Relaxed structures: P3221 SiO2(10-10) on P4/mmm Ca3BN3(110)

3 cells of SiO2(10-10) on 2 of Ca3BN3(110), with [1-210] along [1-10]; the film is strained by +2.9% and +0.3% in the plane and −0.6% along its normal. The learned potential PET-MAD placed the film on the substrate, for up to three pairs of terminations. DFT then relaxed up to 6 Å on each side of the interface, with the rest of the substrate held and the rest of the film rigid, and the same atoms of each slab alone.

The interface (18 B, 54 Ca, 54 N, 90 O and 45 Si atoms), relaxed in r2SCAN+rVV10:
261
Lattice="5.0128 0 0 0 16.1975 0 0 0 56" pbc="T T F"
Ca 2.508 2.194 6.738
B 0 4.04 6.745
Ca 2.509 5.897 6.739
Ca 2.508 10.293 6.738
B 0 12.139 6.745
Ca 2.509 13.996 6.739
N 5.007 2.688 6.793
N 0.003 5.391 6.801
N 2.503 8.093 6.848
N 5.007 10.787 6.793
N 0.003 13.49 6.801
N 2.503 16.192 6.848
Ca 0.003 8.097 6.875
Ca 0.003 16.195 6.875
Ca 0 2.271 9.249
Ca 0 10.369 9.249
N 2.504 2.705 9.26
B 2.507 4.05 9.253
N 2.509 5.395 9.264
Ca 0.002 5.825 9.251
N 0 8.097 9.261
Ca 2.507 8.096 9.295
N 2.504 10.804 9.26
B 2.507 12.149 9.253
N 2.509 13.494 9.264
Ca 0.002 13.924 9.251
N 0 16.196 9.261
Ca 2.507 16.195 9.295
Ca 0 0 11.76
N 2.506 0 11.76
Ca 2.506 2.25 11.76
N 0 2.703 11.76
B 0 4.049 11.76
N 0 5.396 11.76
Ca 2.506 5.848 11.76
Ca 0 8.099 11.76
N 2.506 8.099 11.76
Ca 2.506 10.349 11.76
N 0 10.802 11.76
B 0 12.148 11.76
N 0 13.494 11.76
Ca 2.506 13.947 11.76
N 0 0 14.267
Ca 2.506 0 14.267
Ca 0 2.25 14.267
N 2.506 2.703 14.267
B 2.506 4.049 14.267
N 2.506 5.396 14.267
Ca 0 5.848 14.267
N 0 8.099 14.267
Ca 2.506 8.099 14.267
Ca 0 10.349 14.267
N 2.506 10.802 14.267
B 2.506 12.148 14.267
N 2.506 13.494 14.267
Ca 0 13.947 14.267
Ca 0 0 16.773
N 2.506 0 16.773
Ca 2.506 2.25 16.773
N 0 2.703 16.773
B 0 4.049 16.773
N 0 5.396 16.773
Ca 2.506 5.848 16.773
Ca 0 8.099 16.773
N 2.506 8.099 16.773
Ca 2.506 10.349 16.773
N 0 10.802 16.773
B 0 12.148 16.773
N 0 13.494 16.773
Ca 2.506 13.947 16.773
N 0 0 19.279
Ca 2.506 0 19.279
Ca 0 2.25 19.279
N 2.506 2.703 19.279
B 2.506 4.049 19.279
N 2.506 5.396 19.279
Ca 0 5.848 19.279
N 0 8.099 19.279
Ca 2.506 8.099 19.279
Ca 0 10.349 19.279
N 2.506 10.802 19.279
B 2.506 12.148 19.279
N 2.506 13.494 19.279
Ca 0 13.947 19.279
Ca 0 0 21.786
N 2.506 0 21.786
Ca 2.506 2.25 21.786
N 0 2.703 21.786
B 0 4.049 21.786
N 0 5.396 21.786
Ca 2.506 5.848 21.786
Ca 0 8.099 21.786
N 2.506 8.099 21.786
Ca 2.506 10.349 21.786
N 0 10.802 21.786
B 0 12.148 21.786
N 0 13.494 21.786
Ca 2.506 13.947 21.786
N 2.49 5.24 24.059
B 2.52 3.92 24.233
Ca 4.983 5.738 24.219
Ca 2.36 7.988 24.214
N 4.866 8.091 24.245
Ca 4.917 10.451 24.212
N 2.489 10.954 24.174
Ca 0.038 2.301 24.295
B 2.551 12.291 24.294
N 2.544 2.567 24.378
N 2.633 13.643 24.382
Ca 0.093 13.911 24.409
Ca 2.603 0.027 24.486
N 0.155 0.036 24.799
N 0.096 3.926 26.047
N 0.443 12.303 26.148
N 2.218 8.186 26.484
Ca 4.468 8.025 26.581
Ca 1.965 10.344 26.679
Ca 2.375 2.773 26.911
B 4.587 4.718 26.943
Ca 2.385 13.512 26.948
Ca 0.213 0.351 27.167
N 2.855 0.351 27.393
B 4.864 12.219 27.409
N 4.07 5.619 27.83
N 3.688 11.489 27.814
Ca 1.71 6.692 27.92
O 0.636 2.275 28.451
O 0.548 13.037 28.471
O 0.195 8.109 28.713
O 2.113 4.292 29.024
Si 2.781 16.063 28.989
O 1.902 10.074 29.183
O 1.258 15.414 29.19
Si 3.52 5.13 29.361
Si 3.29 10.955 29.36
O 3.804 14.774 29.377
Si 0.873 3.311 29.624
Si 0.288 14.17 29.607
Si 0.668 9.155 29.789
O 4.603 4.217 30.094
O 3.055 0.925 30.23
O 2.974 6.433 30.204
O 4.431 10.125 30.177
O 2.875 12.227 30.269
O 1.361 2.762 31.05
O 1.27 8.331 31.076
O 0.772 13.611 31.06
Si 2.276 1.522 31.52
Si 2.171 7.062 31.508
Si 1.939 12.553 31.523
O 1.307 0.363 32.089
O 1.27 5.841 32.076
O 1.241 11.209 32.08
O 3.193 7.595 32.641
O 2.993 13.077 32.626
O 3.223 2.158 32.673
O 4.279 4.527 33.229
O 4.288 15.309 33.229
O 4.275 9.924 33.254
Si 0.733 5.174 33.454
Si 0.727 10.564 33.465
Si 0.737 15.96 33.47
Si 3.237 3.393 33.75
Si 3.237 8.792 33.75
Si 3.237 14.191 33.75
O 1.77 4.036 33.977
O 1.77 9.435 33.977
O 1.77 14.834 33.977
O 0.648 0.964 34.547
O 0.648 6.363 34.547
O 0.648 11.762 34.547
O 3.774 2.766 35.136
O 3.774 8.165 35.136
O 3.774 13.564 35.136
Si 4.718 1.58 35.702
Si 4.718 6.979 35.702
Si 4.718 12.378 35.702
O 3.775 0.394 36.27
O 3.775 5.793 36.27
O 3.775 11.192 36.27
O 0.648 2.198 36.856
O 0.648 7.597 36.856
O 0.648 12.996 36.856
O 1.77 4.524 37.429
O 1.77 9.924 37.429
O 1.77 15.323 37.429
Si 3.236 5.167 37.656
Si 3.236 10.566 37.656
Si 3.236 15.965 37.656
Si 0.73 3.393 37.944
Si 0.73 8.792 37.944
Si 0.73 14.191 37.944
O 4.277 4.036 38.172
O 4.277 9.435 38.172
O 4.277 14.834 38.172
O 3.154 0.964 38.742
O 3.154 6.363 38.742
O 3.154 11.762 38.742
O 1.268 2.766 39.331
O 1.268 8.165 39.331
O 1.268 13.564 39.331
Si 2.211 1.58 39.897
Si 2.211 6.979 39.897
Si 2.211 12.378 39.897
O 1.268 0.394 40.465
O 1.268 5.793 40.465
O 1.268 11.192 40.465
O 3.155 2.198 41.051
O 3.155 7.597 41.051
O 3.155 12.996 41.051
O 4.276 4.524 41.623
O 4.276 9.924 41.623
O 4.276 15.323 41.623
Si 0.73 5.167 41.851
Si 0.73 10.566 41.851
Si 0.73 15.965 41.851
Si 3.237 3.393 42.139
Si 3.237 8.792 42.139
Si 3.237 14.191 42.139
O 1.77 4.036 42.367
O 1.77 9.435 42.367
O 1.77 14.834 42.367
O 0.648 0.964 42.937
O 0.648 6.363 42.937
O 0.648 11.762 42.937
O 3.77 2.761 43.528
O 3.77 8.16 43.528
O 3.77 13.559 43.528
Si 4.707 1.569 44.087
Si 4.707 6.969 44.087
Si 4.707 12.368 44.087
O 3.774 0.377 44.658
O 3.774 5.776 44.658
O 3.774 11.175 44.658
O 0.624 2.161 45.265
O 0.624 7.56 45.265
O 0.624 12.959 45.265
O 1.859 4.414 45.833
O 1.859 9.813 45.833
O 1.859 15.213 45.833
Si 3.285 5.134 46.053
Si 3.285 10.533 46.053
Si 3.285 15.933 46.053
Si 0.771 3.344 46.359
Si 0.771 8.743 46.359
Si 0.771 14.143 46.359
O 4.375 4.083 46.599
O 4.375 9.482 46.599
O 4.375 14.881 46.599
O 3.088 0.945 47.125
O 3.088 6.345 47.125
O 3.088 11.744 47.125
O 1.247 2.664 47.748
O 1.247 8.063 47.748
O 1.247 13.462 47.748
Si 1.91 1.271 48.185
Si 1.91 6.67 48.185
Si 1.91 12.069 48.185
O 1.446 0.367 49.3
O 1.446 5.767 49.3
O 1.446 11.166 49.3

The strained slab of P3221 SiO2(10-10) alone (90 O and 45 Si atoms), relaxed in r2SCAN+rVV10:
135
Lattice="5.0128 0 0 0 16.1975 0 0 0 34.56" pbc="T T F"
O 1.33 8.181 6.609
O 4.994 12.373 7.357
O 1.756 4.118 7.457
O 3.159 10.045 7.497
O 1.737 14.739 7.477
O 0.756 1.435 7.621
Si 1.799 9.045 7.769
Si 0.74 2.921 8.005
Si 4.351 10.926 8.082
Si 0.585 13.65 8.106
Si 2.932 15.397 8.295
O 4.306 3.565 8.414
O 0.689 10.155 8.415
O 4.312 14.657 8.37
Si 2.881 4.262 8.615
O 3.013 0.527 9.145
O 2.092 8.164 9.214
O 3.105 5.656 9.346
O 3.625 11.677 9.37
O 1.846 2.987 9.5
O 1.444 13.337 9.454
Si 2.365 6.918 10.144
Si 2.285 1.539 10.227
Si 2.398 12.223 10.219
O 1.147 0.559 10.812
O 1.143 6.001 10.792
O 1.377 11.169 10.844
O 3.221 2.129 11.402
O 3.188 7.527 11.432
O 3.152 13.05 11.38
O 4.319 4.48 11.918
O 4.29 9.932 11.95
O 4.287 15.33 11.936
Si 0.741 5.223 12.143
Si 0.747 10.566 12.184
Si 0.73 15.984 12.189
Si 3.246 3.401 12.468
Si 3.246 8.8 12.468
Si 3.246 14.199 12.468
O 1.779 4.044 12.695
O 1.779 9.443 12.695
O 1.779 14.842 12.695
O 0.657 0.972 13.266
O 0.657 6.371 13.266
O 0.657 11.77 13.266
O 3.783 2.774 13.854
O 3.783 8.173 13.854
O 3.783 13.572 13.854
Si 4.727 1.588 14.421
Si 4.727 6.987 14.421
Si 4.727 12.386 14.421
O 3.784 0.402 14.988
O 3.784 5.801 14.988
O 3.784 11.2 14.988
O 0.657 2.206 15.574
O 0.657 7.605 15.574
O 0.657 13.004 15.574
O 1.779 4.532 16.147
O 1.779 9.931 16.147
O 1.779 15.331 16.147
Si 3.245 5.174 16.375
Si 3.245 10.574 16.375
Si 3.245 15.973 16.375
Si 0.739 3.401 16.663
Si 0.739 8.8 16.663
Si 0.739 14.199 16.663
O 4.286 4.044 16.89
O 4.286 9.443 16.89
O 4.286 14.842 16.89
O 3.163 0.972 17.461
O 3.163 6.371 17.461
O 3.163 11.77 17.461
O 1.277 2.774 18.049
O 1.277 8.173 18.049
O 1.277 13.572 18.049
Si 2.22 1.588 18.616
Si 2.22 6.987 18.616
Si 2.22 12.386 18.616
O 1.277 0.402 19.183
O 1.277 5.801 19.183
O 1.277 11.2 19.183
O 3.164 2.206 19.769
O 3.164 7.605 19.769
O 3.164 13.004 19.769
O 4.285 4.532 20.342
O 4.285 9.931 20.342
O 4.285 15.331 20.342
Si 0.739 5.174 20.569
Si 0.739 10.574 20.569
Si 0.739 15.973 20.569
Si 3.246 3.401 20.858
Si 3.246 8.8 20.858
Si 3.246 14.199 20.858
O 1.779 4.044 21.085
O 1.779 9.443 21.085
O 1.779 14.842 21.085
O 0.657 0.972 21.655
O 0.657 6.371 21.655
O 0.657 11.77 21.655
O 3.779 2.769 22.246
O 3.779 8.168 22.246
O 3.779 13.567 22.246
Si 4.716 1.577 22.805
Si 4.716 6.977 22.805
Si 4.716 12.376 22.805
O 3.783 0.385 23.377
O 3.783 5.784 23.377
O 3.783 11.183 23.377
O 0.633 2.169 23.983
O 0.633 7.568 23.983
O 0.633 12.967 23.983
O 1.868 4.422 24.551
O 1.868 9.821 24.551
O 1.868 15.221 24.551
Si 3.294 5.142 24.772
Si 3.294 10.541 24.772
Si 3.294 15.941 24.772
Si 0.78 3.352 25.077
Si 0.78 8.751 25.077
Si 0.78 14.151 25.077
O 4.384 4.091 25.317
O 4.384 9.49 25.317
O 4.384 14.889 25.317
O 3.098 0.953 25.844
O 3.098 6.352 25.844
O 3.098 11.752 25.844
O 1.256 2.672 26.466
O 1.256 8.071 26.466
O 1.256 13.47 26.466
Si 1.919 1.279 26.904
Si 1.919 6.678 26.904
Si 1.919 12.077 26.904
O 1.455 0.375 28.018
O 1.455 5.775 28.018
O 1.455 11.174 28.018

The interface (18 B, 54 Ca, 54 N, 90 O and 45 Si atoms), relaxed in r2SCAN+rVV10:
261
Lattice="5.0128 0 0 0 16.1975 0 0 0 56" pbc="T T F"
Ca 2.508 2.194 6.965
N 5.007 2.688 7.02
B 0 4.04 6.972
N 0.003 5.391 7.028
Ca 2.509 5.897 6.965
Ca 2.508 10.293 6.965
N 5.007 10.787 7.02
B 0 12.139 6.972
N 0.003 13.49 7.028
Ca 2.509 13.996 6.965
Ca 0.003 8.097 7.102
N 2.503 8.093 7.075
Ca 0.003 16.195 7.102
N 2.503 16.192 7.075
Ca 0 2.271 9.476
N 2.504 2.705 9.486
B 2.507 4.05 9.48
N 2.509 5.395 9.49
Ca 0.002 5.825 9.478
N 0 8.097 9.488
Ca 2.507 8.096 9.522
Ca 0 10.369 9.476
N 2.504 10.804 9.486
B 2.507 12.149 9.48
N 2.509 13.494 9.49
Ca 0.002 13.924 9.478
N 0 16.196 9.488
Ca 2.507 16.195 9.522
Ca 0 0 11.987
N 2.506 0 11.987
Ca 2.506 2.25 11.987
N 0 2.703 11.987
B 0 4.049 11.987
N 0 5.396 11.987
Ca 2.506 5.848 11.987
Ca 0 8.099 11.987
N 2.506 8.099 11.987
Ca 2.506 10.349 11.987
N 0 10.802 11.987
B 0 12.148 11.987
N 0 13.494 11.987
Ca 2.506 13.947 11.987
N 0 0 14.493
Ca 2.506 0 14.493
Ca 0 2.25 14.493
N 2.506 2.703 14.493
B 2.506 4.049 14.493
N 2.506 5.396 14.493
Ca 0 5.848 14.493
N 0 8.099 14.493
Ca 2.506 8.099 14.493
Ca 0 10.349 14.493
N 2.506 10.802 14.493
B 2.506 12.148 14.493
N 2.506 13.494 14.493
Ca 0 13.947 14.493
Ca 0 0 17
N 2.506 0 17
Ca 2.506 2.25 17
N 0 2.703 17
B 0 4.049 17
N 0 5.396 17
Ca 2.506 5.848 17
Ca 0 8.099 17
N 2.506 8.099 17
Ca 2.506 10.349 17
N 0 10.802 17
B 0 12.148 17
N 0 13.494 17
Ca 2.506 13.947 17
N 0 0 19.506
Ca 2.506 0 19.506
Ca 0 2.25 19.506
N 2.506 2.703 19.506
B 2.506 4.049 19.506
N 2.506 5.396 19.506
Ca 0 5.848 19.506
N 0 8.099 19.506
Ca 2.506 8.099 19.506
Ca 0 10.349 19.506
N 2.506 10.802 19.506
B 2.506 12.148 19.506
N 2.506 13.494 19.506
Ca 0 13.947 19.506
Ca 0 0 22.012
N 2.506 0 22.012
Ca 2.506 2.25 22.012
N 0 2.703 22.012
B 0 4.049 22.012
N 0 5.396 22.012
Ca 2.506 5.848 22.012
Ca 0 8.099 22.012
N 2.506 8.099 22.012
Ca 2.506 10.349 22.012
N 0 10.802 22.012
B 0 12.148 22.012
N 0 13.494 22.012
Ca 2.506 13.947 22.012
N 2.459 5.427 24.348
N 2.421 10.857 24.311
Ca 2.463 8.085 24.36
Ca 0.07 2.238 24.523
B 2.521 4.103 24.523
Ca 4.984 5.799 24.521
N 4.981 8.082 24.533
Ca 4.954 10.395 24.487
Ca 0.064 13.961 24.522
N 0.051 0.001 24.596
N 2.585 2.749 24.644
B 2.506 12.167 24.565
Ca 2.565 16.195 24.633
N 2.583 13.52 24.733
N 4.647 10.613 26.751
N 4.782 5.383 26.86
Ca 4.943 8.101 26.852
N 2.566 0.104 26.99
B 0.091 4.152 27.136
Ca 0.143 0.111 27.182
Ca 2.665 2.313 27.171
Ca 2.741 14.06 27.284
B 0.551 11.314 27.358
N 0.345 2.832 27.515
O 4.911 14.187 28.05
N 1.472 12.023 28.096
N 1.87 7.751 28.168
Ca 2.909 5.701 28.42
Ca 2.926 10.082 28.449
Si 0.536 13.088 29.041
O 3.417 3.558 29.123
O 4.662 9.009 29.115
Si 4.85 2.881 29.199
Si 0.781 7.929 29.427
O 4.724 1.308 29.7
O 4.376 12.206 29.793
O 4.824 6.543 29.863
O 0.945 3.593 30.173
O 1.502 13.837 30.161
O 2.709 16.132 30.798
O 1.497 8.328 30.853
O 2.678 5.481 30.962
O 2.672 10.694 30.953
Si 4.145 0.633 31.07
Si 4.069 11.499 31.211
Si 4.148 6.164 31.297
Si 1.629 15.019 31.279
Si 1.503 4.422 31.447
O 0.183 15.692 31.515
Si 1.567 9.702 31.662
O 0.181 10.493 31.748
O 0.185 5.177 32.047
O 4.032 1.76 32.239
O 3.882 7.456 32.217
O 3.967 12.667 32.298
O 2.147 3.547 32.638
O 2.1 14.442 32.717
O 2.059 9.25 33.125
Si 3.085 2.445 33.366
Si 3.015 13.309 33.415
Si 2.978 7.953 33.454
O 2.112 1.306 33.98
O 2.091 6.705 33.97
O 2.06 12.14 33.982
O 3.98 3.111 34.562
O 3.98 8.51 34.562
O 3.98 13.91 34.562
O 0.089 0.038 35.135
O 0.089 5.438 35.135
O 0.089 10.837 35.135
Si 1.555 0.68 35.363
Si 1.555 6.08 35.363
Si 1.555 11.479 35.363
Si 4.062 4.306 35.651
Si 4.062 9.705 35.651
Si 4.062 15.105 35.651
O 2.596 4.949 35.878
O 2.596 10.348 35.878
O 2.596 15.747 35.878
O 1.474 1.877 36.449
O 1.474 7.276 36.449
O 1.474 12.675 36.449
O 4.6 3.679 37.037
O 4.6 9.078 37.037
O 4.6 14.477 37.037
Si 0.531 2.493 37.603
Si 0.531 7.892 37.603
Si 0.531 13.291 37.603
O 4.601 1.307 38.171
O 4.601 6.706 38.171
O 4.601 12.105 38.171
O 1.474 3.111 38.757
O 1.474 8.51 38.757
O 1.474 13.91 38.757
O 2.595 0.038 39.33
O 2.595 5.438 39.33
O 2.595 10.837 39.33
Si 4.062 0.68 39.557
Si 4.062 6.08 39.557
Si 4.062 11.479 39.557
Si 1.556 4.306 39.846
Si 1.556 9.705 39.846
Si 1.556 15.105 39.846
O 0.089 4.949 40.073
O 0.089 10.348 40.073
O 0.089 15.747 40.073
O 3.98 1.877 40.644
O 3.98 7.276 40.644
O 3.98 12.675 40.644
O 2.094 3.679 41.232
O 2.094 9.078 41.232
O 2.094 14.477 41.232
Si 3.037 2.493 41.798
Si 3.037 7.892 41.798
Si 3.037 13.291 41.798
O 2.094 1.307 42.366
O 2.094 6.706 42.366
O 2.094 12.105 42.366
O 3.98 3.111 42.952
O 3.98 8.51 42.952
O 3.98 13.91 42.952
O 0.089 0.038 43.525
O 0.089 5.438 43.525
O 0.089 10.837 43.525
Si 1.555 0.68 43.752
Si 1.555 6.08 43.752
Si 1.555 11.479 43.752
Si 4.061 4.299 44.042
Si 4.061 9.698 44.042
Si 4.061 15.097 44.042
O 2.603 4.963 44.288
O 2.603 10.362 44.288
O 2.603 15.761 44.288
O 1.49 1.898 44.825
O 1.49 7.297 44.825
O 1.49 12.696 44.825
O 4.556 3.617 45.418
O 4.556 9.016 45.418
O 4.556 14.415 45.418
Si 0.534 2.481 45.992
Si 0.534 7.88 45.992
Si 0.534 13.279 45.992
O 4.824 1.22 46.661
O 4.824 6.62 46.661
O 4.824 12.019 46.661
O 1.487 3.249 47.085
O 1.487 8.649 47.085
O 1.487 14.048 47.085
O 3.207 5.061 47.921
O 3.207 10.46 47.921
O 3.207 15.859 47.921
Si 1.76 4.507 47.983
Si 1.76 9.906 47.983
Si 1.76 15.306 47.983
Si 4.329 0.878 48.219
Si 4.329 6.277 48.219
Si 4.329 11.676 48.219
O 0.62 5.291 48.714
O 0.62 10.69 48.714
O 0.62 16.09 48.714
O 3.879 2.073 49.058
O 3.879 7.472 49.058
O 3.879 12.872 49.058

The strained slab of P3221 SiO2(10-10) alone (90 O and 45 Si atoms), relaxed in r2SCAN+rVV10:
135
Lattice="5.0128 0 0 0 16.1975 0 0 0 34.56" pbc="T T F"
O 4.471 3.949 7.299
O 4.478 9.347 7.292
O 4.467 14.748 7.302
Si 0.121 2.878 8.132
Si 0.123 8.276 8.129
Si 0.119 13.676 8.133
O 4.599 1.399 8.432
O 4.599 6.799 8.431
O 4.599 12.197 8.432
O 1.413 3.124 9.075
O 1.413 8.522 9.075
O 1.412 13.922 9.075
O 2.674 0.011 9.607
O 2.675 5.41 9.606
O 2.674 10.808 9.607
Si 4.103 0.712 9.809
Si 4.104 6.112 9.809
Si 4.103 11.51 9.809
Si 1.602 4.343 10.14
Si 1.602 9.741 10.14
Si 1.601 15.141 10.14
O 0.167 5.046 10.37
O 0.166 10.443 10.37
O 0.166 15.843 10.37
O 3.966 1.918 10.894
O 3.966 7.317 10.894
O 3.966 12.715 10.894
O 2.098 3.698 11.534
O 2.098 9.097 11.535
O 2.098 14.496 11.534
Si 3.039 2.501 12.08
Si 3.039 7.899 12.08
Si 3.039 13.299 12.08
O 2.107 1.306 12.648
O 2.107 6.705 12.648
O 2.107 12.104 12.648
O 3.991 3.107 13.234
O 3.991 8.507 13.234
O 3.991 13.906 13.234
O 0.1 0.035 13.807
O 0.1 5.434 13.807
O 0.1 10.833 13.807
Si 1.566 0.677 14.035
Si 1.566 6.076 14.035
Si 1.566 11.475 14.035
Si 4.073 4.302 14.323
Si 4.073 9.702 14.323
Si 4.073 15.101 14.323
O 2.607 4.945 14.55
O 2.607 10.344 14.55
O 2.607 15.744 14.55
O 1.484 1.873 15.121
O 1.484 7.273 15.121
O 1.484 12.672 15.121
O 4.611 3.675 15.709
O 4.611 9.075 15.709
O 4.611 14.474 15.709
Si 0.541 2.489 16.276
Si 0.541 7.888 16.276
Si 0.541 13.287 16.276
O 4.611 1.303 16.843
O 4.611 6.702 16.843
O 4.611 12.101 16.843
O 1.485 3.107 17.429
O 1.485 8.507 17.429
O 1.485 13.906 17.429
O 2.606 0.035 18.002
O 2.606 5.434 18.002
O 2.606 10.833 18.002
Si 4.072 0.677 18.23
Si 4.072 6.076 18.23
Si 4.072 11.475 18.23
Si 1.567 4.302 18.518
Si 1.567 9.702 18.518
Si 1.567 15.101 18.518
O 0.1 4.945 18.745
O 0.1 10.344 18.745
O 0.1 15.744 18.745
O 3.991 1.873 19.316
O 3.991 7.273 19.316
O 3.991 12.672 19.316
O 2.104 3.675 19.904
O 2.104 9.075 19.904
O 2.104 14.474 19.904
Si 3.048 2.489 20.471
Si 3.048 7.888 20.471
Si 3.048 13.287 20.471
O 2.105 1.303 21.038
O 2.105 6.702 21.038
O 2.105 12.101 21.038
O 3.991 3.107 21.624
O 3.991 8.507 21.624
O 3.991 13.906 21.624
O 0.1 0.035 22.197
O 0.1 5.434 22.197
O 0.1 10.833 22.197
Si 1.566 0.677 22.425
Si 1.566 6.076 22.425
Si 1.566 11.475 22.425
Si 4.072 4.295 22.714
Si 4.072 9.694 22.714
Si 4.072 15.094 22.714
O 2.614 4.959 22.96
O 2.614 10.358 22.96
O 2.614 15.757 22.96
O 1.5 1.894 23.497
O 1.5 7.293 23.497
O 1.5 12.692 23.497
O 4.567 3.613 24.09
O 4.567 9.012 24.09
O 4.567 14.411 24.09
Si 0.545 2.477 24.664
Si 0.545 7.876 24.664
Si 0.545 13.275 24.664
O 4.835 1.217 25.334
O 4.835 6.616 25.334
O 4.835 12.015 25.334
O 1.498 3.245 25.757
O 1.498 8.645 25.757
O 1.498 14.044 25.757
O 3.217 5.057 26.593
O 3.217 10.456 26.593
O 3.217 15.856 26.593
Si 1.771 4.503 26.656
Si 1.771 9.903 26.656
Si 1.771 15.302 26.656
Si 4.34 0.874 26.891
Si 4.34 6.273 26.891
Si 4.34 11.672 26.891
O 0.631 5.287 27.386
O 0.631 10.687 27.386
O 0.631 16.086 27.386
O 3.89 2.07 27.73
O 3.89 7.469 27.73
O 3.89 12.868 27.73
